Relaxed point defects in Mg3Si2Te6 (P-31c)

Each is one defect in a periodic cell, named by the atoms that it adds and removes. Nearby atoms may have rearranged, and its site needn't be the most stable one. Unless it was free, the lattice is the bulk crystal's, which may come from another functional.

Te in place of one Si atom (Mg18Si11Te37, charge -6), loosely relaxed in r2SCAN:
66
Lattice="10.6899 6.1718 0 0 12.3436 0 0 0 14.6645" pbc="T T T"
Mg 10.597 14.449 0.024
Mg 7.337 8.26 0.084
Si 0.321 12.52 0.357
Si 7.089 12.316 1.014
Si 3.526 6.297 1.151
Te 9.543 12.22 1.65
Te 5.729 14.367 1.641
Te 5.901 10.212 1.707
Te 2.753 12.59 1.748
Te 2.403 4.154 1.769
Te 9.675 8.351 1.78
Te 8.608 15.77 1.805
Te 5.918 6.244 1.854
Te 2.217 8.329 1.893
Te 0.167 11.059 2.53
Mg 0.094 4.04 3.6
Mg 3.33 10.409 3.565
Mg 6.796 4.19 3.73
Si 0.028 0.022 5.512
Te 1.121 6.248 5.539
Te 4.789 8.299 5.545
Te 8.408 10.236 5.483
Te 4.732 12.317 5.508
Te 8.28 14.432 5.537
Te 1.382 2.439 5.614
Te 8.014 5.923 5.573
Te 4.716 4.059 5.653
Te 1.495 10.136 5.777
Si 3.549 6.227 6.222
Si 7.15 12.299 6.177
Mg 7.164 8.113 7.226
Mg 10.686 14.432 7.328
Mg 3.519 2.055 7.371
Mg 0.006 4.13 7.406
Mg 3.664 10.36 7.508
Mg 7.149 16.401 7.467
Si 0.036 0.024 7.997
Si 7.159 12.306 8.505
Si 3.573 6.218 8.559
Te 9.432 8.172 9.028
Te 2.362 12.428 9.127
Te 9.609 16.459 9.102
Te 5.991 6.174 9.244
Te 6.027 10.162 9.164
Te 9.57 12.38 9.197
Te 5.879 14.39 9.183
Te 2.348 4.158 9.283
Te 2.365 8.289 9.258
Mg 3.424 2.112 11.045
Mg 7.235 7.984 11.213
Mg 0.174 8.466 11.201
Te 4.701 12.338 12.634
Te 4.81 4.226 12.706
Te 8.383 10.261 12.683
Te 8.29 14.462 12.68
Te 1.287 2.08 12.786
Te 1.129 6.213 12.817
Te 4.789 8.355 12.868
Te 8.502 6.332 13.062
Te 1.031 10.307 13.103
Si 7.116 12.336 13.332
Si 3.549 6.275 13.487
Mg 3.546 2.174 14.42
Mg 7.042 4.426 14.415
Mg 0.072 3.988 14.513
Mg 3.432 10.371 14.597

Te in place of one Si atom (Mg18Si11Te37, charge -1, atomic moments summing to 0.5 μB), relaxed in r2SCAN:
66
Lattice="10.6899 6.1718 0 0 12.3436 0 0 0 14.6645" pbc="T T T"
Mg 7.128 8.197 0.009
Mg 10.639 14.396 0.04
Si 7.129 12.317 1.09
Si 3.556 6.218 1.191
Te 2.351 4.107 1.817
Te 5.977 6.11 1.84
Te 9.417 8.588 1.842
Te 5.975 10.199 1.789
Te 9.559 12.291 1.751
Te 5.855 14.374 1.767
Te 9.079 16.029 1.838
Te 2.342 8.316 1.874
Te 2.886 12.425 1.889
Te 0.031 12.267 2.092
Mg 3.662 10.312 3.64
Mg 10.687 10.352 3.671
Mg 7.013 16.351 3.664
Te 1.165 2.132 5.535
Te 4.788 4.072 5.537
Te 8.257 6.139 5.485
Te 1.132 6.173 5.514
Te 4.761 8.291 5.523
Te 1.275 10.278 5.488
Te 8.38 10.283 5.555
Te 4.733 12.324 5.552
Te 8.295 14.443 5.566
Si 3.558 6.175 6.167
Si 10.68 18.507 6.155
Si 7.131 12.336 6.266
Mg 7.15 8.217 7.292
Mg 3.542 14.375 7.315
Mg 10.686 14.419 7.297
Mg 3.58 10.301 7.396
Mg 10.67 10.299 7.414
Mg 7.127 16.454 7.397
Si 0.005 0.009 8.493
Si 3.565 6.185 8.501
Si 7.135 12.344 8.587
Te 2.364 4.071 9.162
Te 5.986 6.183 9.178
Te 9.436 8.242 9.179
Te 2.315 8.27 9.156
Te 5.954 10.202 9.184
Te 2.418 12.35 9.19
Te 9.567 12.374 9.216
Te 5.863 14.433 9.189
Te 9.512 16.406 9.165
Mg 3.541 2.078 11.023
Mg 7.13 8.175 11.064
Mg 0.031 8.285 11.054
Te 4.71 12.34 12.742
Te 4.781 4.123 12.775
Te 1.148 6.227 12.823
Te 8.359 10.214 12.763
Te 8.315 14.415 12.756
Te 1.263 2.076 12.853
Te 8.294 6.205 12.925
Te 4.773 8.293 12.855
Te 1.143 10.249 12.987
Si 7.127 12.302 13.417
Si 3.561 6.199 13.519
Si 0.011 0.032 13.853
Mg 3.591 2.095 14.588
Mg 0.064 4.113 14.553
Mg 7.069 4.101 14.57
Mg 3.562 10.317 14.646

Te in place of one Si atom (Mg18Si11Te37, charge -3, atomic moments summing to 0.5 μB), loosely relaxed in r2SCAN:
66
Lattice="10.6899 6.1718 0 0 12.3436 0 0 0 14.6645" pbc="T T T"
Mg 7.258 8.28 0.068
Mg 7.349 16.396 0.103
Si 7.126 12.337 1.01
Si 3.724 6.197 1.242
Te 9.648 8.788 1.57
Te 9.59 12.26 1.596
Te 2.451 12.423 1.551
Te 5.921 10.262 1.747
Te 2.384 4.152 1.777
Te 5.794 14.343 1.752
Te 6.186 6.133 1.917
Te 2.44 8.272 1.856
Te 9.389 15.527 2.103
Te 9.625 5.978 2.271
Mg 3.467 10.527 3.396
Mg 0.029 4.201 3.568
Mg 7.077 16.265 3.55
Te 1.089 2.135 5.528
Te 4.772 4.075 5.523
Te 1.105 6.147 5.515
Te 4.702 8.308 5.49
Te 1.251 10.285 5.471
Te 8.357 10.256 5.492
Te 4.659 12.315 5.496
Te 8.183 6.045 5.612
Te 8.212 14.425 5.62
Si 10.633 6.147 6.162
Si 3.546 6.181 6.16
Si 7.066 12.283 6.221
Mg 3.486 2.041 7.28
Mg 7.066 8.214 7.275
Mg 10.644 14.401 7.275
Mg 3.549 10.313 7.382
Mg 10.605 10.298 7.426
Mg 7.061 16.411 7.472
Si 3.534 6.187 8.499
Si 10.681 6.172 8.493
Si 7.089 12.294 8.544
Te 2.272 8.282 9.119
Te 2.35 4.068 9.157
Te 5.945 6.186 9.198
Te 9.366 8.211 9.166
Te 5.926 10.166 9.18
Te 2.4 12.371 9.18
Te 9.517 12.386 9.186
Te 5.808 14.392 9.153
Te 9.523 16.382 9.178
Mg 3.575 2.201 11.131
Mg 0.143 8.503 11.195
Mg 7.232 7.983 11.25
Te 8.422 10.261 12.646
Te 4.748 12.34 12.644
Te 1.324 6.264 12.716
Te 8.354 14.441 12.733
Te 1.316 2.054 12.79
Te 4.952 4.14 12.841
Te 4.858 8.325 12.875
Te 8.432 6.228 13.152
Te 1.083 10.349 13.158
Si 7.152 12.311 13.334
Si 3.712 6.205 13.566
Mg 0.234 4.174 14.307
Si 0.152 0.167 14.6
Mg 3.579 2.08 14.556
Mg 0.108 8.176 14.625
Mg 3.559 10.369 14.573

Te in place of one Si atom (Mg18Si11Te37, charge -5, atomic moments summing to 0.5 μB), loosely relaxed in r2SCAN:
66
Lattice="10.6899 6.1718 0 0 12.3436 0 0 0 14.6645" pbc="T T T"
Mg 10.602 14.446 0.022
Mg 7.306 8.259 0.06
Si 0.337 0.206 0.355
Si 7.091 12.334 1.002
Si 3.517 6.306 1.161
Te 9.541 12.244 1.638
Te 5.784 14.423 1.609
Te 9.635 8.365 1.737
Te 5.9 10.232 1.708
Te 2.788 12.65 1.728
Te 2.394 4.162 1.773
Te 8.697 15.837 1.849
Te 5.916 6.245 1.852
Te 2.223 8.345 1.906
Te 0.215 11.173 2.602
Mg 0.029 4.047 3.523
Mg 3.365 10.452 3.493
Mg 6.818 4.194 3.699
Te 1.238 2.26 5.531
Te 1.122 6.17 5.527
Te 4.786 8.289 5.514
Te 8.385 10.248 5.472
Te 4.729 12.307 5.501
Te 8.286 14.442 5.54
Te 4.723 4.06 5.607
Te 8.105 6 5.559
Te 1.51 10.105 5.767
Si 0.03 12.254 5.804
Si 3.549 6.219 6.197
Si 7.143 12.314 6.187
Mg 7.149 8.161 7.25
Mg 3.496 2.018 7.299
Mg 10.679 14.374 7.337
Mg 10.66 10.261 7.386
Mg 7.147 16.407 7.447
Mg 3.684 10.339 7.517
Si 0.018 12.336 8.212
Si 3.572 6.197 8.531
Si 7.153 12.315 8.513
Te 9.421 8.174 9.078
Te 2.383 12.408 9.145
Te 9.582 16.411 9.142
Te 2.356 4.099 9.182
Te 5.991 6.176 9.21
Te 2.353 8.259 9.239
Te 6.023 10.168 9.175
Te 9.567 12.354 9.196
Te 5.855 14.395 9.156
Mg 3.441 2.157 11.065
Mg 0.201 8.453 11.247
Mg 7.192 7.963 11.264
Te 4.703 12.358 12.626
Te 4.826 4.255 12.692
Te 8.374 10.264 12.67
Te 8.298 14.47 12.682
Te 1.289 2.089 12.778
Te 1.135 6.201 12.803
Te 4.768 8.375 12.862
Te 8.499 6.321 13.066
Te 1.039 10.314 13.124
Si 7.116 12.341 13.322
Si 3.548 6.285 13.494
Mg 3.562 2.213 14.404
Mg 7.065 4.392 14.433
Mg 0.061 3.996 14.492
Mg 3.444 10.405 14.595

One interstitial Mg atom (Mg43Si28Te84, charge +2), relaxed in r2SCAN:
155
Lattice="7.1266 0 -14.6645 3.5633 18.5154 0 17.8165 6.1718 0" pbc="T T T"
Mg 21.351 8.237 -14.645
Mg 14.278 8.254 -14.642
Mg 10.672 14.396 -14.636
Mg 17.832 14.37 -14.642
Mg 24.953 14.424 -14.64
Mg 21.4 20.557 -14.636
Si 10.74 6.188 -13.469
Si 17.826 6.183 -13.509
Si 14.261 12.331 -13.506
Si 21.364 12.342 -13.509
Si 17.809 18.465 -13.472
Si 24.944 18.513 -13.5
Si 10.654 18.55 -13.469
Te 16.601 4.078 -12.865
Te 23.801 12.337 -12.864
Te 13.052 14.444 -12.856
Te 9.467 4.077 -12.812
Te 13.161 6.158 -12.822
Te 20.25 6.153 -12.84
Te 9.491 8.263 -12.805
Te 16.623 8.283 -12.831
Te 23.724 8.315 -12.819
Te 13.025 10.248 -12.836
Te 20.151 10.245 -12.834
Te 9.554 12.327 -12.836
Te 16.686 12.325 -12.836
Te 20.186 14.455 -12.832
Te 9.477 16.433 -12.809
Te 16.574 16.385 -12.821
Te 23.716 16.42 -12.836
Te 13.121 18.501 -12.812
Te 20.233 18.504 -12.814
Te 16.62 20.623 -12.811
Te 23.75 20.622 -12.83
Mg 10.691 2.056 -10.999
Mg 7.016 4.182 -11.001
Mg 14.365 4.18 -10.999
Mg 10.686 10.296 -11
Mg 17.817 10.289 -10.998
Mg 14.254 16.334 -10.997
Mg 21.393 16.46 -11
Mg 24.939 22.626 -11
Te 8.327 2.109 -9.183
Te 11.915 4.073 -9.188
Te 8.22 6.157 -9.177
Te 11.885 8.263 -9.191
Te 19.018 8.285 -9.163
Te 15.477 10.245 -9.168
Te 8.352 10.252 -9.166
Te 11.825 12.319 -9.163
Te 18.949 12.328 -9.164
Te 8.324 14.458 -9.162
Te 22.572 14.46 -9.16
Te 11.933 16.384 -9.177
Te 19.032 16.428 -9.194
Te 8.277 18.507 -9.19
Te 15.39 18.501 -9.188
Te 22.516 18.497 -9.162
Te 19.041 20.659 -9.176
Te 22.612 22.594 -9.164
Te 15.399 6.161 -9.133
Te 22.592 10.252 -9.139
Te 15.457 14.445 -9.135
Si 10.641 6.183 -8.531
Si 17.836 6.172 -8.489
Si 7.128 12.345 -8.498
Si 14.248 12.33 -8.492
Si 21.371 12.357 -8.49
Si 10.699 18.465 -8.527
Si 17.858 18.545 -8.532
Mg 14.246 8.243 -7.364
Mg 21.369 8.211 -7.364
Mg 7.105 8.259 -7.357
Mg 10.675 14.361 -7.356
Mg 17.837 14.397 -7.36
Mg 21.418 20.573 -7.354
Mg 14.337 4.103 -7.252
Mg 7.091 4.193 -7.253
Mg 10.684 10.286 -7.302
Mg 17.813 10.287 -7.295
Mg 14.208 16.393 -7.251
Mg 7.131 16.453 -7.299
Mg 21.38 16.465 -7.297
Mg 14.254 20.566 -7.25
Si 10.68 6.159 -6.19
Si 17.83 6.182 -6.154
Si 7.126 12.344 -6.162
Si 14.256 12.325 -6.156
Si 21.364 12.35 -6.154
Si 10.703 18.512 -6.186
Si 17.811 18.526 -6.192
Te 5.916 2.09 -5.526
Te 9.471 4.062 -5.496
Te 5.973 6.214 -5.483
Te 13.107 6.171 -5.534
Te 20.261 6.185 -5.497
Te 9.463 8.254 -5.516
Te 16.587 8.265 -5.495
Te 5.916 10.242 -5.491
Te 13.048 10.216 -5.502
Te 20.183 10.227 -5.502
Te 9.55 12.345 -5.49
Te 16.685 12.361 -5.5
Te 5.914 14.441 -5.486
Te 13.021 14.413 -5.484
Te 20.148 14.448 -5.487
Te 9.502 16.407 -5.514
Te 16.616 16.416 -5.529
Te 13.121 18.511 -5.485
Te 20.234 18.537 -5.516
Te 16.607 20.621 -5.493
Te 20.215 22.578 -5.478
Mg 3.564 2.061 -3.691
Mg 14.252 8.211 -3.677
Mg 7.123 8.251 -3.669
Mg 10.688 14.387 -3.67
Mg 17.808 14.395 -3.666
Mg 21.394 20.558 -3.658
Mg 14.256 20.571 -3.642
Te 8.274 6.209 -1.853
Te 11.917 8.265 -1.853
Te 15.426 10.236 -1.855
Te 4.78 4.069 -1.842
Te 11.889 4.057 -1.839
Te 15.395 6.19 -1.813
Te 4.791 8.258 -1.814
Te 19.03 8.278 -1.837
Te 8.334 10.236 -1.849
Te 4.692 12.356 -1.832
Te 11.822 12.353 -1.845
Te 18.962 12.354 -1.801
Te 8.363 14.415 -1.847
Te 15.485 14.444 -1.837
Te 4.767 16.419 -1.804
Te 11.881 16.409 -1.826
Te 19.019 16.408 -1.846
Te 8.259 18.517 -1.845
Te 15.387 18.526 -1.833
Te 11.905 20.605 -1.804
Te 19.044 20.615 -1.837
Si 10.7 6.172 -1.18
Si 7.121 12.332 -1.177
Si 14.248 12.354 -1.18
Si 17.82 18.517 -1.171
Si 3.572 6.163 -1.145
Si 17.821 6.182 -1.145
Si 10.679 18.511 -1.148
Mg 3.565 2.058 -0.082
Mg 7.159 4.19 -0.082
Mg 17.733 10.279 -0.082
Mg 7.173 16.395 -0.078
Mg 3.559 10.288 -0.033
Mg 10.691 10.285 -0.042
Mg 14.256 16.453 -0.035
Mg 17.813 22.624 -0.033

Te in place of one Mg atom (Mg41Si28Te85, charge +2), relaxed in r2SCAN:
154
Lattice="7.1266 0 -14.6645 3.5633 18.5154 0 17.8165 6.1718 0" pbc="T T T"
Mg 10.77 1.987 -14.657
Mg 21.266 8.192 -14.652
Mg 14.262 8.244 -14.645
Mg 10.695 14.39 -14.648
Mg 17.801 14.405 -14.643
Mg 24.962 14.52 -14.646
Mg 21.379 20.575 -14.648
Si 10.698 6.208 -13.499
Si 17.802 6.173 -13.517
Si 14.249 12.345 -13.521
Si 21.342 12.339 -13.498
Si 10.712 18.492 -13.507
Si 17.815 18.507 -13.517
Si 24.948 18.527 -13.513
Te 13.017 10.253 -12.855
Te 16.679 12.323 -12.859
Te 13.056 14.459 -12.854
Te 16.585 16.417 -12.851
Te 9.503 4.059 -12.8
Te 16.587 4.076 -12.842
Te 20.229 6.138 -12.843
Te 13.115 6.151 -12.836
Te 9.48 8.292 -12.83
Te 16.614 8.284 -12.844
Te 23.705 8.258 -12.803
Te 20.15 10.236 -12.834
Te 9.557 12.331 -12.85
Te 23.803 12.378 -12.795
Te 20.191 14.461 -12.827
Te 9.45 16.429 -12.841
Te 23.699 16.447 -12.839
Te 13.129 18.503 -12.844
Te 20.239 18.502 -12.844
Te 16.634 20.625 -12.841
Te 23.744 20.627 -12.835
Mg 14.27 4.114 -10.99
Mg 10.699 10.313 -10.992
Mg 17.791 10.291 -10.995
Mg 14.263 16.442 -11
Mg 21.368 16.489 -10.979
Mg 24.932 22.614 -10.983
Mg 7.125 4.119 -10.864
Te 8.343 2.1 -9.17
Te 11.891 4.073 -9.218
Te 8.26 6.189 -9.176
Te 15.393 6.161 -9.184
Te 11.889 8.289 -9.182
Te 19.012 8.288 -9.174
Te 15.472 10.247 -9.174
Te 22.584 10.25 -9.162
Te 8.347 10.254 -9.183
Te 11.826 12.33 -9.167
Te 18.945 12.329 -9.177
Te 15.452 14.448 -9.18
Te 22.586 14.447 -9.195
Te 8.333 14.455 -9.175
Te 11.903 16.409 -9.208
Te 19.038 16.42 -9.181
Te 8.267 18.516 -9.207
Te 15.389 18.504 -9.196
Te 22.517 18.512 -9.175
Te 19.034 20.621 -9.199
Te 22.604 22.594 -9.173
Si 10.695 6.175 -8.53
Si 17.82 6.175 -8.511
Si 7.128 12.347 -8.509
Si 14.252 12.341 -8.506
Si 21.368 12.355 -8.51
Si 10.691 18.505 -8.533
Si 17.815 18.521 -8.532
Mg 14.271 4.09 -7.35
Mg 14.251 8.222 -7.393
Mg 21.372 8.211 -7.385
Mg 7.116 8.251 -7.367
Mg 10.69 14.395 -7.376
Mg 17.809 14.404 -7.392
Mg 14.273 20.568 -7.377
Mg 21.384 20.573 -7.374
Mg 7.136 4.142 -7.312
Mg 10.68 10.287 -7.312
Mg 17.81 10.288 -7.315
Mg 7.123 16.452 -7.316
Mg 14.224 16.458 -7.346
Mg 21.378 16.476 -7.317
Si 10.669 6.162 -6.195
Si 17.813 6.174 -6.174
Si 7.122 12.342 -6.172
Si 14.252 12.339 -6.169
Si 21.369 12.345 -6.172
Si 10.702 18.498 -6.197
Si 17.816 18.538 -6.198
Te 5.938 2.099 -5.564
Te 13.104 6.136 -5.566
Te 16.581 16.44 -5.561
Te 9.483 4.053 -5.523
Te 5.98 6.19 -5.513
Te 20.242 6.189 -5.503
Te 9.467 8.261 -5.515
Te 16.584 8.265 -5.507
Te 5.914 10.233 -5.51
Te 13.054 10.225 -5.504
Te 20.183 10.226 -5.512
Te 9.552 12.355 -5.512
Te 16.681 12.365 -5.508
Te 5.904 14.44 -5.506
Te 13.032 14.438 -5.512
Te 20.146 14.443 -5.505
Te 9.483 16.407 -5.523
Te 13.121 18.525 -5.526
Te 20.236 18.527 -5.519
Te 16.596 20.626 -5.519
Te 20.174 22.579 -5.516
Mg 3.692 2.07 -3.779
Mg 14.198 8.099 -3.787
Mg 17.731 14.508 -3.784
Mg 7.131 8.229 -3.699
Mg 10.687 14.403 -3.703
Mg 14.253 20.568 -3.696
Mg 21.371 20.566 -3.704
Te 11.875 4.062 -1.857
Te 19.077 8.2 -1.873
Te 4.778 8.264 -1.853
Te 11.891 8.263 -1.889
Te 8.318 10.235 -1.859
Te 15.358 10.228 -1.859
Te 4.693 12.368 -1.857
Te 18.983 12.443 -1.851
Te 8.358 14.435 -1.858
Te 4.756 16.422 -1.861
Te 19.016 16.428 -1.883
Te 8.271 18.518 -1.883
Te 15.386 18.541 -1.852
Te 11.92 20.608 -1.856
Te 4.761 4.035 -1.834
Te 8.243 6.192 -1.844
Te 15.348 6.199 -1.834
Te 11.832 12.36 -1.847
Te 15.499 14.462 -1.83
Te 11.883 16.397 -1.847
Te 19.049 20.62 -1.845
Si 17.767 6.145 -1.173
Si 3.607 6.156 -1.165
Si 10.674 6.167 -1.189
Si 7.122 12.346 -1.192
Si 14.244 12.397 -1.164
Si 10.698 18.516 -1.189
Si 17.812 18.531 -1.186
Mg 3.564 10.31 -0.056
Mg 10.665 10.28 -0.056
Te 17.807 10.291 -0.053
Mg 7.135 16.442 -0.06
Mg 7.152 4.107 -0.049
Mg 14.238 16.491 -0.048
Mg 17.786 22.608 -0.049

One Mg vacancy (Mg41Si28Te84, charge -2), relaxed in r2SCAN:
153
Lattice="7.1266 0 -14.6645 3.5633 18.5154 0 17.8165 6.1718 0" pbc="T T T"
Mg 10.651 2.151 -14.584
Mg 14.257 8.226 -14.631
Mg 21.479 8.22 -14.582
Mg 24.888 14.322 -14.582
Mg 10.688 14.401 -14.631
Mg 17.821 14.405 -14.627
Mg 21.381 20.575 -14.614
Mg 24.943 10.281 -14.51
Si 10.695 6.116 -13.525
Si 17.819 6.168 -13.49
Si 14.253 12.342 -13.497
Si 21.425 12.376 -13.529
Si 10.64 18.539 -13.528
Si 17.82 18.52 -13.49
Si 24.937 18.516 -13.494
Te 13.129 6.154 -12.858
Te 9.525 8.263 -12.864
Te 20.149 10.288 -12.87
Te 20.184 14.466 -12.857
Te 9.456 16.414 -12.86
Te 13.088 18.483 -12.871
Te 9.474 4.09 -12.77
Te 16.582 4.079 -12.826
Te 20.248 6.153 -12.83
Te 16.629 8.287 -12.83
Te 23.747 8.261 -12.77
Te 13.023 10.249 -12.837
Te 9.553 12.316 -12.84
Te 16.682 12.326 -12.839
Te 23.791 12.333 -12.777
Te 13.058 14.452 -12.834
Te 16.582 16.427 -12.834
Te 23.712 16.422 -12.829
Te 20.249 18.494 -12.829
Te 16.619 20.626 -12.823
Te 23.752 20.633 -12.826
Mg 14.216 4.127 -10.993
Mg 10.681 10.256 -11.004
Mg 17.851 10.3 -11.003
Mg 21.39 16.425 -10.994
Mg 14.228 16.487 -11.004
Mg 24.971 22.662 -10.994
Te 8.322 2.095 -9.228
Te 8.281 6.16 -9.22
Te 15.387 6.151 -9.161
Te 19.018 8.286 -9.174
Te 8.354 10.251 -9.174
Te 15.484 10.255 -9.169
Te 22.596 10.262 -9.226
Te 11.825 12.318 -9.165
Te 8.323 14.463 -9.161
Te 15.447 14.463 -9.162
Te 19.045 16.424 -9.163
Te 15.388 18.5 -9.173
Te 22.518 18.489 -9.165
Te 19.007 20.634 -9.162
Te 22.612 22.6 -9.169
Te 11.916 4.116 -9.127
Te 11.889 8.297 -9.14
Te 18.945 12.324 -9.143
Te 22.549 14.437 -9.131
Te 11.929 16.42 -9.137
Te 8.295 18.482 -9.127
Si 10.645 6.206 -8.469
Si 17.818 6.178 -8.507
Si 7.132 12.344 -8.508
Si 14.254 12.346 -8.503
Si 21.377 12.288 -8.473
Si 10.742 18.542 -8.469
Si 17.814 18.517 -8.505
Mg 7.126 4.113 -7.485
Mg 7.184 8.149 -7.415
Mg 14.249 8.23 -7.37
Mg 21.422 8.319 -7.413
Mg 10.695 14.404 -7.373
Mg 17.822 14.394 -7.369
Mg 14.155 20.561 -7.415
Mg 21.382 20.571 -7.383
Mg 14.232 4.129 -7.289
Mg 10.682 10.279 -7.293
Mg 17.829 10.286 -7.298
Mg 21.383 16.438 -7.294
Mg 7.139 16.476 -7.293
Mg 14.256 16.475 -7.291
Si 17.825 6.173 -6.172
Si 7.121 12.333 -6.173
Si 14.252 12.345 -6.167
Si 17.806 18.519 -6.17
Si 10.691 6.175 -6.139
Si 21.377 12.344 -6.144
Si 10.689 18.515 -6.139
Te 5.918 2.113 -5.505
Te 9.463 4.067 -5.511
Te 6 6.16 -5.52
Te 13.126 6.208 -5.485
Te 20.255 6.22 -5.529
Te 9.48 8.273 -5.461
Te 16.589 8.262 -5.508
Te 5.944 10.207 -5.527
Te 13.059 10.236 -5.496
Te 20.167 10.244 -5.469
Te 9.55 12.366 -5.509
Te 16.677 12.362 -5.502
Te 5.898 14.43 -5.508
Te 13.027 14.437 -5.501
Te 20.146 14.441 -5.485
Te 9.493 16.391 -5.493
Te 16.627 16.398 -5.501
Te 13.114 18.517 -5.462
Te 20.239 18.539 -5.511
Te 16.557 20.605 -5.53
Te 20.191 22.57 -5.514
Mg 3.563 2.063 -3.667
Mg 7.114 8.198 -3.691
Mg 10.691 14.403 -3.667
Mg 14.237 20.594 -3.691
Mg 21.379 20.569 -3.67
Mg 14.268 8.248 -3.642
Mg 17.83 14.37 -3.642
Te 4.776 4.077 -1.868
Te 15.394 6.17 -1.868
Te 15.463 14.448 -1.87
Te 11.882 4.06 -1.828
Te 8.274 6.193 -1.83
Te 4.803 8.269 -1.844
Te 11.954 8.262 -1.797
Te 19.028 8.287 -1.826
Te 8.318 10.232 -1.84
Te 15.479 10.245 -1.823
Te 18.939 12.33 -1.812
Te 4.696 12.357 -1.83
Te 11.812 12.37 -1.843
Te 8.353 14.439 -1.829
Te 4.756 16.392 -1.848
Te 11.874 16.416 -1.831
Te 18.991 16.381 -1.807
Te 15.384 18.546 -1.829
Te 8.245 18.569 -1.799
Te 11.922 20.611 -1.821
Te 19.042 20.596 -1.838
Si 3.564 6.174 -1.19
Si 10.7 6.179 -1.161
Si 17.819 6.172 -1.193
Si 7.127 12.342 -1.168
Si 14.25 12.35 -1.195
Si 10.676 18.524 -1.161
Si 17.813 18.505 -1.165
Mg 7.114 4.114 -0.036
Mg 3.555 10.263 -0.041
Mg 10.703 10.293 -0.043
Mg 7.109 16.473 -0.04
Mg 14.258 16.455 -0.041
Mg 17.82 22.64 -0.04
